Relaxed structures from a DFT study of an O vacancy holding one H in amorphous InGaZnO4 of low density (5.24 g/cm³)

They can include metastable forms and reference structures, such as a clean host or a free molecule. Learned potentials proposed many of the starting structures, and made any amorphous part.

A periodic cell (Ga24HIn24O95Zn24, charge -1), relaxed in HSE06:
168
Lattice="13.4749 0 0 0 13.4749 0 0 0 13.4749" pbc="T T T"
O 8.28 3.931 0.289
O 2.748 5.495 0.271
In 7.001 5.616 0.332
O 9.271 12.215 0.263
O 10.789 1.421 0.43
O 5.451 7.301 0.446
Zn 12.02 5.904 0.543
O 1.426 8.852 0.619
O 13.409 0.16 0.669
Zn 10.665 8.846 0.877
O 11.645 4.048 1.039
O 2.822 0.396 1.125
In 1.37 6.879 1.105
O 10.71 6.992 1.379
O 8.824 9.368 1.424
In 9.629 2.881 1.511
Zn 0.283 10.139 1.502
Zn 11.877 0.683 1.832
O 1.487 3.692 1.831
Ga 1.175 13.057 1.855
Zn 8.867 12.813 2.043
O 12.075 9.472 2.129
O 7.634 6.099 2.215
Zn 4.987 6.954 2.25
H 6.903 12.241 2.234
O 13.225 6.235 2.291
O 8.87 1.156 2.44
O 5.183 4.986 2.44
O 1.523 11.329 2.36
Zn 9.507 5.931 2.527
In 13.08 3.973 2.599
O 2.875 6.75 2.567
In 3.219 4.465 2.783
Ga 3.322 0.923 2.885
Ga 8.967 9.774 3.142
O 12.61 12.729 3.051
O 9.568 4.011 3.228
O 12.132 2.073 3.261
In 11.839 7.642 3.277
O 9.399 11.551 3.389
O 1.685 0.304 3.494
O 3.649 2.576 3.54
In 6.963 4.696 3.575
Ga 6.175 12.421 3.63
O 4.796 0.151 3.703
In 11.616 11.143 3.949
O 6.757 2.791 4.122
O 10.232 6.665 4.136
O 4.919 7.516 4.127
Zn 8.227 1.607 4.176
O 10.557 9.355 4.226
Ga 3.118 7.097 4.343
O 5.579 10.851 4.397
In 1.417 11.776 4.413
Zn 5.146 1.987 4.643
O 12.956 4.281 4.629
O 7.998 9.12 4.553
O 13.441 10.239 4.711
In 12.633 0.535 4.785
In 10.903 3.272 4.758
O 2.831 5.312 4.783
O 7.421 13.191 4.896
O 12.826 7.369 5.207
In 6.128 8.707 5.224
O 7.689 5.662 5.277
O 2.226 8.296 5.334
Zn 9.157 12.219 5.336
O 11.023 12.748 5.324
O 9.548 1.93 5.5
Ga 0.456 8.757 5.651
Ga 9.476 9.166 5.748
Ga 12.489 5.663 5.816
Ga 9.452 6.102 5.768
Ga 4.612 11.188 5.908
O 2.871 11.638 5.896
O 0.544 12.945 5.931
O 10.824 4.919 6.101
O 12.228 2.006 6.205
Zn 0.264 3.169 6.348
Ga 3.115 4.558 6.403
O 5.46 1.411 6.54
Ga 6.768 0.13 6.608
O 4.924 4.324 6.605
O 4.671 9.474 6.585
O 9.369 10.732 6.623
O 2.21 2.957 6.721
O 9.787 7.71 6.712
O 6.776 7.75 7.046
O 5.768 12.098 7.036
In 10.411 1.034 7.107
In 6.684 5.526 7.116
Zn 2.87 8.807 7.142
O 0.004 4.94 7.16
O 0.93 9.156 7.402
In 1.851 12.614 7.485
O 8.309 0.156 7.574
Ga 5.48 2.862 7.669
O 7.151 3.465 7.823
O 2.637 5.639 7.846
O 8.741 5.601 7.819
Zn 8.636 7.497 8.244
Zn 5.574 8.639 8.252
Zn 10.291 11.137 8.281
O 10.947 12.973 8.337
Ga 2.524 2.39 8.491
O 9.997 2.641 8.539
Ga 8.711 3.951 8.679
Ga 0.993 5.187 8.656
O 2.128 0.665 8.838
O 3.673 8.266 8.813
O 3.569 11.753 8.776
Ga 5.384 11.78 8.821
O 4.258 2.782 9.063
O 5.934 5.985 9.056
In 0.073 9.786 9.081
O 0.695 11.81 9.144
In 3.951 6.278 9.328
Ga 8.338 13.089 9.341
O 1.302 3.484 9.35
O 6.026 10.145 9.38
O 11.584 10.159 9.403
Zn 12.467 12.949 9.514
O 8.811 11.346 9.649
O 0.317 6.453 9.7
O 6.463 12.999 9.695
O 8.515 8.432 9.842
O 12.346 1.385 9.869
Ga 10.613 1.889 10.113
Ga 7.679 10.041 10.182
O 8.223 4.394 10.39
In 2.517 12.414 10.431
O 9.26 0.641 10.525
Zn 0.199 2.491 10.522
Zn 3.631 9.06 10.638
Zn 6.938 5.819 10.72
O 3.33 5.133 10.894
Zn 5.696 0.551 11.088
O 0.027 8.963 11.074
In 4.595 3.49 11.199
O 5.003 7.829 11.182
Ga 0.624 7.075 11.322
O 2.597 10.496 11.347
O 6.229 2.289 11.4
O 12.044 12.399 11.411
In 11.804 10.344 11.5
O 10.41 2.98 11.552
O 2.291 7.783 11.75
Zn 9.106 8.065 11.652
O 4.062 13.312 11.664
O 1.435 0.008 11.873
In 8.201 3.004 11.895
O 7.444 9.848 12.022
O 5.72 5.021 12.221
O 7.789 6.856 12.233
O 0.103 3.05 12.306
Ga 1.418 9.54 12.384
O 3.163 2.547 12.477
In 4.036 6.471 12.468
Zn 6.356 8.326 12.492
O 10.371 9.267 12.467
Ga 13.404 12.69 12.589
In 9.095 0.535 12.769
Ga 2.932 0.747 12.788
Zn 11.771 2.877 12.902
O 0.048 6.3 12.877
O 0.063 10.853 13
In 1.693 3.847 13.202
Zn 8.629 10.519 13.335

A periodic cell (Ga24HIn24O95Zn24, charge +1), relaxed in r2SCAN:
168
Lattice="13.4749 0 0 0 13.4749 0 0 0 13.4749" pbc="T T T"
O 8.42 3.7 0.02
In 7.189 5.48 0.12
O 9.396 12.3 0.19
O 2.925 5.385 0.283
Zn 12.167 5.737 0.38
O 5.599 7.189 0.422
O 10.926 1.345 0.476
O 1.21 8.782 0.554
O 13.388 0.046 0.853
O 11.739 3.926 0.919
Zn 10.492 8.732 0.937
In 1.518 6.809 0.979
O 2.91 0.355 1.144
O 10.882 6.893 1.17
Zn 7.916 13.231 1.156
O 8.853 9.552 1.417
Zn 0.236 10.129 1.443
In 9.69 2.839 1.456
O 1.527 3.591 1.694
Ga 1.333 13.05 1.869
Zn 11.802 0.565 1.994
O 7.758 5.97 2.005
O 13.372 6.061 2.131
O 8.698 1.149 2.229
Zn 5.08 6.915 2.224
O 12.044 9.368 2.231
Zn 9.604 5.985 2.372
In 13.149 3.773 2.549
O 5.239 4.971 2.453
O 2.942 6.811 2.486
O 1.285 11.315 2.475
O 7.375 11.793 2.531
In 3.254 4.436 2.642
Ga 3.448 0.902 2.907
Ga 8.355 10.299 2.958
O 9.701 4.125 3.099
In 12.074 7.364 3.08
O 12.056 2.026 3.308
O 12.281 12.728 3.379
O 1.816 0.245 3.526
O 3.686 2.582 3.523
In 7.055 4.707 3.504
O 5.006 0.225 3.624
In 11.772 10.809 3.74
O 10.172 7.16 3.837
Ga 6.221 12.364 3.828
Zn 8.235 1.5 4.042
O 6.861 2.822 4.127
O 4.924 7.481 4.114
O 9.791 10.697 4.243
Ga 3.117 7.073 4.288
O 7.768 9.221 4.362
Zn 5.217 2.097 4.606
O 13.005 4.277 4.558
O 5.401 10.9 4.574
In 1.325 11.887 4.55
In 10.896 3.353 4.737
O 2.79 5.28 4.664
O 13.41 10.243 4.87
In 12.333 0.515 5.073
O 7.791 5.826 5.134
O 12.885 7.345 5.091
O 7.491 13.16 5.059
In 5.948 8.819 5.233
O 9.438 2.073 5.399
O 2.247 8.247 5.359
Ga 9.525 6.423 5.45
Ga 9.131 9.44 5.609
Ga 0.488 8.704 5.685
Zn 9.159 12.235 5.687
O 10.813 5.186 5.841
Ga 12.594 5.648 5.767
O 2.774 11.764 6.033
Ga 4.489 11.239 6.137
O 10.789 13.044 6.121
O 0.441 13.052 6.066
O 12.12 2.19 6.263
Zn 0.308 3.117 6.327
Ga 3.17 4.557 6.28
O 9.767 7.988 6.449
O 5.448 1.525 6.508
O 5.006 4.45 6.509
Ga 6.696 0.201 6.697
O 2.266 2.951 6.659
O 4.563 9.49 6.716
O 9.036 10.698 6.929
In 6.798 5.675 6.998
O 6.826 7.903 6.997
In 10.056 1.246 7.178
O 13.455 4.887 7.153
Zn 2.837 8.648 7.221
O 5.715 12.18 7.162
O 0.895 9.056 7.458
Ga 5.615 3.01 7.582
In 1.797 12.774 7.626
O 7.297 3.627 7.718
O 2.647 5.624 7.735
O 8.11 0.419 7.813
O 8.801 5.845 7.851
Zn 8.653 7.737 8.087
Zn 5.571 8.601 8.313
Ga 2.657 2.495 8.444
O 10.178 2.932 8.512
Ga 8.826 4.178 8.629
Ga 1.025 5.139 8.615
Zn 9.93 10.565 8.617
O 3.545 11.795 8.816
O 3.674 8.156 8.874
O 2.189 0.817 9.012
O 4.379 2.982 8.974
O 6.014 6.125 8.968
Ga 5.367 11.863 8.97
In 0.155 9.859 9.131
O 10.347 0.23 9.176
In 3.992 6.122 9.24
O 0.68 11.887 9.257
O 1.407 3.495 9.365
O 5.992 10.147 9.416
O 11.689 10.644 9.484
Zn 12.228 12.795 9.524
O 12.705 1.224 9.591
O 0.403 6.498 9.59
O 8.833 8.855 9.623
Ga 8.358 13.268 9.579
Ga 11.031 1.911 9.8
O 8.874 11.519 9.963
O 6.472 12.884 9.971
Ga 7.612 10.23 10.241
O 8.362 4.385 10.38
Zn 0.691 2.013 10.467
In 2.607 12.416 10.539
Zn 7.024 5.807 10.593
Zn 3.687 9.013 10.657
O 3.381 5.088 10.897
O 13.462 8.915 11.06
O 8.458 0.678 11.238
In 4.664 3.384 11.158
Ga 0.725 6.981 11.245
O 5.08 7.855 11.224
O 2.573 10.434 11.308
O 6.219 2.146 11.478
O 10.556 2.32 11.515
Zn 9.114 8.204 11.496
In 8.206 2.772 11.639
In 11.845 10.382 11.618
O 11.886 12.589 11.657
Zn 6.097 0.228 11.754
O 2.315 7.746 11.816
O 4.14 13.258 11.768
O 1.442 0.083 11.908
O 7.539 9.779 12.03
O 0.216 2.829 12.143
O 5.845 4.977 12.065
O 7.908 6.869 12.056
Ga 1.409 9.467 12.331
In 10.15 0.203 12.351
O 3.181 2.546 12.424
In 4.177 6.396 12.434
Zn 6.439 8.292 12.534
O 10.388 9.289 12.498
O 0.261 5.992 12.746
Ga 13.448 12.771 12.675
Ga 3.042 0.772 12.818
Zn 11.964 2.705 12.866
O 0.062 10.897 12.935
In 1.676 3.9 13.032
Zn 8.71 10.634 13.258
H 6.71 13.37 13.419

A periodic cell (Ga24HIn24O95Zn24, charge +1), relaxed in HSE06:
168
Lattice="13.4749 0 0 0 13.4749 0 0 0 13.4749" pbc="T T T"
In 7.217 5.471 0.104
O 2.863 5.421 0.229
O 9.369 12.313 0.157
Zn 12.11 5.76 0.37
O 5.589 7.167 0.413
O 10.946 1.346 0.475
O 1.295 8.79 0.545
O 13.412 0.003 0.869
O 11.767 3.93 0.883
Zn 10.49 8.735 0.928
In 1.462 6.802 0.967
O 2.919 0.331 1.158
O 10.831 6.896 1.195
Zn 7.921 13.244 1.162
In 9.703 2.841 1.436
O 8.856 9.562 1.416
Zn 0.269 10.088 1.441
O 1.519 3.622 1.741
Ga 1.354 13.011 1.886
Zn 11.846 0.583 1.999
O 7.742 5.861 2.008
O 13.329 6.076 2.135
O 8.693 1.182 2.216
Zn 4.977 6.929 2.186
O 12.061 9.353 2.238
Zn 9.58 5.949 2.41
In 13.111 3.802 2.541
O 5.144 5.005 2.519
O 2.867 6.782 2.496
O 1.274 11.289 2.509
O 7.385 11.794 2.538
In 3.197 4.425 2.751
Ga 3.457 0.882 2.915
Ga 8.36 10.299 2.957
O 9.861 4.1 3.065
In 12.03 7.357 3.086
O 12.117 2.021 3.317
O 12.262 12.725 3.396
O 1.843 0.203 3.535
O 3.679 2.557 3.54
In 6.928 4.75 3.544
O 5.025 0.221 3.611
In 11.788 10.806 3.722
Ga 6.237 12.365 3.833
O 10.147 7.138 3.859
Zn 8.25 1.556 4.03
O 6.847 2.846 4.093
O 4.873 7.55 4.071
O 9.813 10.665 4.225
Ga 3.087 7.099 4.281
O 7.757 9.239 4.365
O 13.017 4.298 4.549
Zn 5.231 2.071 4.602
O 5.405 10.913 4.58
In 1.329 11.87 4.572
In 10.937 3.339 4.744
O 2.796 5.312 4.717
O 13.389 10.253 4.895
In 12.348 0.504 5.083
O 7.77 5.809 5.147
O 12.857 7.354 5.088
O 7.502 13.158 5.063
In 5.936 8.824 5.212
O 9.453 2.095 5.396
O 2.212 8.253 5.36
Ga 9.513 6.394 5.472
Ga 9.14 9.424 5.59
Ga 0.457 8.706 5.692
Zn 9.178 12.221 5.675
O 10.818 5.172 5.843
Ga 12.588 5.655 5.763
O 2.776 11.769 6.046
Ga 4.492 11.249 6.137
O 0.452 13.044 6.068
O 10.783 13.073 6.113
O 12.152 2.188 6.244
Zn 0.329 3.142 6.3
Ga 3.179 4.585 6.327
O 9.75 7.975 6.442
O 5.479 1.531 6.506
O 5.012 4.462 6.534
Ga 6.709 0.196 6.697
O 2.287 2.974 6.668
O 4.55 9.495 6.687
O 9.067 10.684 6.904
In 6.798 5.674 7.019
O 6.798 7.896 6.977
O 0.015 4.911 7.128
In 10.042 1.25 7.167
Zn 2.821 8.655 7.216
O 5.707 12.193 7.167
O 0.868 9.043 7.466
Ga 5.621 3.007 7.588
In 1.802 12.784 7.628
O 7.297 3.632 7.729
O 8.116 0.421 7.815
O 2.662 5.644 7.779
O 8.806 5.84 7.838
Zn 8.647 7.735 8.075
Zn 5.563 8.651 8.278
Ga 2.669 2.492 8.442
O 10.177 2.924 8.499
Ga 8.834 4.175 8.619
Ga 1.022 5.157 8.615
Zn 9.929 10.57 8.609
O 3.555 11.817 8.83
O 3.69 8.164 8.854
O 2.194 0.818 8.987
O 4.394 2.946 8.978
O 6.033 6.106 8.98
Ga 5.373 11.882 8.977
In 0.129 9.884 9.108
O 10.359 0.231 9.158
O 0.682 11.888 9.239
O 1.425 3.512 9.347
In 4.024 6.151 9.258
O 6.005 10.167 9.403
O 11.685 10.651 9.488
Zn 12.239 12.812 9.535
O 12.702 1.241 9.611
O 0.317 6.453 9.606
O 8.826 8.85 9.616
Ga 8.366 13.271 9.579
Ga 11.02 1.906 9.79
O 8.864 11.517 9.941
O 6.485 12.897 9.971
Ga 7.616 10.226 10.234
Zn 0.654 2.103 10.449
O 8.384 4.368 10.373
In 2.613 12.406 10.546
Zn 7.036 5.777 10.604
Zn 3.663 8.995 10.649
O 3.441 5.068 10.877
O 13.455 8.949 11.026
O 8.503 0.694 11.225
In 4.682 3.368 11.16
Ga 0.67 7.004 11.23
O 5.054 7.831 11.225
O 2.586 10.44 11.318
O 6.24 2.148 11.471
O 10.58 2.318 11.508
Zn 9.114 8.207 11.489
In 8.219 2.766 11.632
In 11.85 10.377 11.611
O 2.284 7.748 11.742
O 11.897 12.579 11.674
Zn 6.093 0.232 11.754
O 4.145 13.241 11.767
O 1.466 0.028 11.943
O 7.539 9.764 12.017
O 5.859 4.959 12.085
O 7.913 6.864 12.062
O 0.261 2.844 12.17
Ga 1.416 9.457 12.311
In 10.171 0.209 12.36
In 4.177 6.37 12.426
O 3.229 2.516 12.463
Zn 6.425 8.275 12.517
O 10.399 9.291 12.489
Ga 13.461 12.736 12.691
Ga 3.057 0.736 12.831
Zn 11.979 2.717 12.845
O 0.174 6.113 12.755
O 0.05 10.865 12.938
In 1.732 3.831 13.101
Zn 8.696 10.633 13.258
H 6.69 13.375 13.424
O 8.451 3.696 13.47

A periodic cell (Ga24HIn24O95Zn24, charge +1), relaxed in r2SCAN:
168
Lattice="13.4749 0 0 0 13.4749 0 0 0 13.4749" pbc="T T T"
O 8.263 3.612 0.06
In 6.934 5.404 0.284
O 2.765 5.549 0.303
O 9.097 12.306 0.278
O 5.425 7.306 0.36
Zn 12.014 5.907 0.503
O 1.268 8.827 0.512
O 10.79 1.334 0.59
O 13.407 0.135 0.757
O 11.665 4.008 0.861
Zn 10.524 8.818 0.912
O 2.838 0.507 1.054
In 1.338 6.888 1.134
In 9.709 2.985 1.437
O 10.682 6.965 1.353
Zn 0.253 10.149 1.42
O 8.758 9.432 1.519
O 1.392 3.759 1.727
Ga 1.32 13.083 1.81
Zn 11.939 0.663 1.99
H 7.565 1.629 2.046
Zn 8.321 12.723 1.997
O 7.674 5.86 2.113
Zn 4.832 6.999 2.105
O 12.032 9.488 2.067
O 5.097 5.007 2.215
O 8.458 1.363 2.316
O 13.155 6.241 2.269
O 1.479 11.319 2.257
Zn 9.503 5.892 2.544
In 13.008 3.96 2.585
O 2.854 6.863 2.588
In 3.136 4.478 2.685
Ga 3.418 0.986 2.837
O 9.944 4.054 3.148
Ga 8.895 9.915 3.234
O 12.18 2.059 3.331
In 11.782 7.614 3.303
Ga 6.321 12.536 3.322
O 12.586 12.759 3.254
O 9.554 11.67 3.354
O 1.853 0.213 3.481
O 5 0.37 3.511
O 3.605 2.65 3.537
In 6.617 4.967 3.664
In 11.703 10.982 3.651
O 5.527 11.046 4.004
O 6.729 2.999 4.069
O 10.056 6.797 4.122
O 5.057 7.205 4.096
Zn 8.139 1.759 4.324
O 10.541 9.386 4.268
Ga 3.187 7.06 4.386
In 1.497 11.711 4.366
Zn 5.16 2.082 4.618
O 13.041 4.315 4.635
O 0.02 10.179 4.577
O 7.978 9.336 4.73
In 11.017 3.32 4.841
O 2.862 5.279 4.757
O 7.546 13.329 4.92
In 12.639 0.506 4.987
O 12.83 7.382 5.206
O 7.543 6.022 5.288
In 6.418 8.142 5.311
O 2.286 8.299 5.317
Zn 9.229 12.295 5.252
O 9.423 2.265 5.576
Ga 0.505 8.751 5.607
Ga 4.786 11.051 5.613
Ga 9.471 6.215 5.805
O 10.891 13.107 5.751
Ga 12.61 5.674 5.869
Ga 9.535 9.319 5.855
O 2.945 11.303 5.873
O 0.64 12.849 5.942
O 10.88 5.059 6.09
O 12.255 2.09 6.275
Zn 0.362 3.157 6.332
O 4.909 9.335 6.332
Ga 3.192 4.525 6.381
O 5.46 1.396 6.477
O 5.022 4.26 6.524
Ga 6.75 0.085 6.579
O 2.295 2.907 6.665
O 9.47 10.902 6.715
O 9.749 7.812 6.778
O 5.756 12.02 6.907
Zn 2.96 9.09 6.995
In 10.18 1.091 7.085
O 0.123 4.909 7.184
In 6.699 5.439 7.231
O 6.798 7.623 7.347
O 0.94 9.274 7.34
In 1.982 12.461 7.444
Ga 5.565 2.804 7.643
O 8.187 0.283 7.723
O 7.265 3.387 7.82
O 8.789 5.6 7.788
O 2.753 5.569 7.859
Zn 5.554 8.792 8.173
Zn 8.635 7.496 8.335
Ga 2.615 2.305 8.41
Zn 10.144 11.362 8.434
O 10.147 2.676 8.573
Ga 8.829 3.946 8.65
Ga 1.127 5.08 8.705
O 3.667 8.398 8.689
O 3.519 11.55 8.749
Ga 5.32 11.758 8.688
O 2.297 0.562 8.781
O 10.575 13.418 8.935
O 4.337 2.711 9.023
In 0.104 9.78 9.08
O 5.879 5.591 9.185
O 0.733 11.799 9.165
In 4.007 6.42 9.314
O 1.432 3.357 9.366
O 6.044 10.192 9.375
O 11.711 10.686 9.475
Zn 12.478 12.757 9.472
Ga 8.125 13.213 9.498
O 6.237 13.066 9.563
O 0.363 6.385 9.66
O 12.733 1.174 9.751
Ga 10.991 1.652 9.837
O 8.743 11.494 9.818
O 8.652 8.544 9.87
Ga 7.672 10.074 10.226
O 8.43 4.326 10.401
In 2.507 12.44 10.399
Zn 3.666 9.168 10.529
Zn 0.617 2.124 10.612
Zn 7.016 5.671 10.739
O 3.231 5.231 10.841
Zn 5.572 0.601 11.001
O 4.977 7.834 11.042
O 13.406 8.912 11.027
O 8.405 0.629 11.101
In 4.523 3.567 11.053
Ga 0.647 7.007 11.281
O 2.577 10.519 11.312
O 6.122 2.308 11.429
O 10.492 2.138 11.549
In 8.166 2.717 11.645
In 11.783 10.375 11.584
O 3.965 13.359 11.649
O 2.27 7.824 11.683
Zn 9.054 8.074 11.719
O 11.729 12.577 11.739
O 1.316 0.162 11.78
O 7.434 9.786 12.055
O 0.104 2.953 12.227
O 5.663 5.013 12.166
O 7.791 6.764 12.213
O 3.033 2.66 12.315
Ga 1.399 9.511 12.285
In 3.996 6.506 12.413
Zn 6.344 8.247 12.418
In 9.988 0.143 12.464
O 10.316 9.309 12.51
Ga 13.371 12.787 12.615
Ga 2.871 0.886 12.725
O 0.118 6.13 12.834
O 0.045 10.922 12.838
Zn 11.855 2.691 12.886
In 1.572 4.028 13.077
Zn 8.502 10.565 13.417

A periodic cell (Ga24HIn24O95Zn24, charge +1), relaxed in HSE06:
168
Lattice="13.4749 0 0 0 13.4749 0 0 0 13.4749" pbc="T T T"
O 8.341 3.615 0.04
In 7.098 5.442 0.164
O 2.729 5.52 0.217
O 9.094 12.319 0.26
O 5.494 7.196 0.387
Zn 12 5.895 0.49
O 1.404 8.826 0.491
O 10.852 1.322 0.591
O 13.423 0.065 0.791
Zn 10.554 8.792 0.842
O 11.689 3.996 0.892
O 2.917 0.395 1.093
In 1.344 6.864 1.073
O 10.677 6.962 1.346
In 9.737 2.933 1.429
O 8.8 9.461 1.414
Zn 0.332 10.105 1.381
O 1.452 3.719 1.802
Ga 1.364 13.039 1.805
Zn 11.99 0.659 2.024
O 12.092 9.455 2.008
Zn 8.311 12.695 1.993
H 7.593 1.613 2.115
O 7.684 5.791 2.051
O 13.175 6.219 2.233
Zn 4.902 6.943 2.162
O 8.489 1.273 2.254
O 1.425 11.307 2.347
O 5.08 5.01 2.489
Zn 9.501 5.878 2.537
O 2.821 6.776 2.547
In 13.04 3.955 2.585
In 3.146 4.437 2.843
Ga 3.427 0.881 2.904
O 9.824 3.993 3.138
Ga 8.93 9.94 3.119
In 11.804 7.572 3.247
O 12.141 2.08 3.335
O 9.598 11.671 3.358
Ga 6.336 12.393 3.439
O 12.517 12.76 3.362
O 1.787 0.243 3.467
O 3.655 2.554 3.546
In 6.809 4.732 3.595
In 11.723 10.919 3.564
O 4.911 0.122 3.672
O 6.737 2.738 3.82
O 4.927 7.543 4.05
O 10.16 6.687 4.113
O 10.542 9.323 4.122
Zn 8.194 1.631 4.298
Ga 3.128 7.128 4.318
O 5.608 10.883 4.311
In 1.326 11.837 4.428
O 8.004 9.258 4.538
Zn 5.191 1.969 4.609
O 13.011 4.337 4.603
O 13.426 10.234 4.668
In 10.984 3.338 4.814
O 2.838 5.348 4.794
O 7.54 13.252 4.967
In 12.473 0.51 5.072
In 6.099 8.81 5.116
O 7.716 5.622 5.234
O 12.817 7.391 5.169
O 2.22 8.308 5.323
Zn 9.249 12.228 5.293
O 9.415 2.25 5.545
Ga 0.453 8.767 5.62
Ga 9.509 9.18 5.679
Ga 12.576 5.69 5.838
Ga 9.477 6.121 5.774
Ga 4.6 11.267 5.776
O 2.855 11.705 5.842
O 10.794 13.135 5.946
O 0.504 12.942 6.03
O 10.891 5.005 6.126
O 12.209 2.149 6.275
Zn 0.339 3.18 6.319
Ga 3.162 4.587 6.405
O 5.503 1.469 6.488
O 4.989 4.35 6.546
O 4.653 9.549 6.497
Ga 6.757 0.132 6.62
O 9.465 10.727 6.626
O 2.288 2.958 6.691
O 9.796 7.754 6.681
O 6.779 7.792 6.953
O 5.729 12.123 6.983
O 0.137 4.953 7.126
In 6.7 5.574 7.071
Zn 2.869 8.873 7.098
In 10.084 1.185 7.158
O 0.898 9.206 7.377
In 1.907 12.651 7.495
Ga 5.564 2.9 7.627
O 8.155 0.367 7.762
O 7.23 3.515 7.817
O 8.756 5.687 7.798
O 2.71 5.612 7.887
Zn 5.565 8.703 8.12
Zn 8.569 7.597 8.171
Ga 2.63 2.403 8.446
Zn 10.072 10.961 8.387
O 10.129 2.801 8.582
Ga 8.784 4.05 8.646
Ga 1.061 5.127 8.681
O 3.702 8.292 8.739
O 3.519 11.698 8.744
Ga 5.335 11.774 8.756
O 2.253 0.683 8.868
O 4.359 2.808 9.03
O 6.012 5.998 9.031
O 10.386 0.103 9.117
In 0.123 9.884 9.07
O 0.695 11.886 9.189
In 4.029 6.328 9.326
O 5.994 10.138 9.339
O 1.409 3.431 9.369
O 11.698 10.72 9.455
Zn 12.322 12.794 9.537
Ga 8.331 13.215 9.515
O 0.239 6.342 9.683
O 8.639 8.61 9.74
O 6.397 12.93 9.678
O 12.668 1.214 9.757
O 8.783 11.429 9.754
Ga 10.948 1.779 9.865
Ga 7.613 10.095 10.183
O 8.372 4.322 10.408
In 2.527 12.439 10.42
Zn 3.689 9.106 10.545
Zn 0.565 2.188 10.557
Zn 7.017 5.73 10.655
O 3.363 5.143 10.854
O 13.42 8.96 10.974
Zn 5.739 0.454 11.111
In 4.588 3.469 11.141
O 4.984 7.822 11.146
O 8.425 0.613 11.182
Ga 0.599 7.018 11.259
O 2.587 10.491 11.262
O 6.154 2.216 11.509
O 10.49 2.21 11.59
O 2.251 7.778 11.619
Zn 9.081 8.12 11.569
In 11.827 10.371 11.574
In 8.178 2.713 11.651
O 4.042 13.288 11.666
O 11.762 12.569 11.753
O 1.389 0.084 11.857
O 7.44 9.783 12.006
O 5.761 4.984 12.118
O 7.849 6.81 12.142
Ga 1.437 9.473 12.247
O 0.172 2.922 12.26
O 3.136 2.565 12.416
In 4.046 6.448 12.424
O 10.348 9.305 12.439
In 10.027 0.163 12.488
Zn 6.367 8.244 12.466
Ga 13.408 12.748 12.637
Ga 2.963 0.779 12.765
O 0.037 6.274 12.836
O 0.065 10.886 12.835
Zn 11.893 2.719 12.893
In 1.679 3.868 13.176
Zn 8.532 10.589 13.325
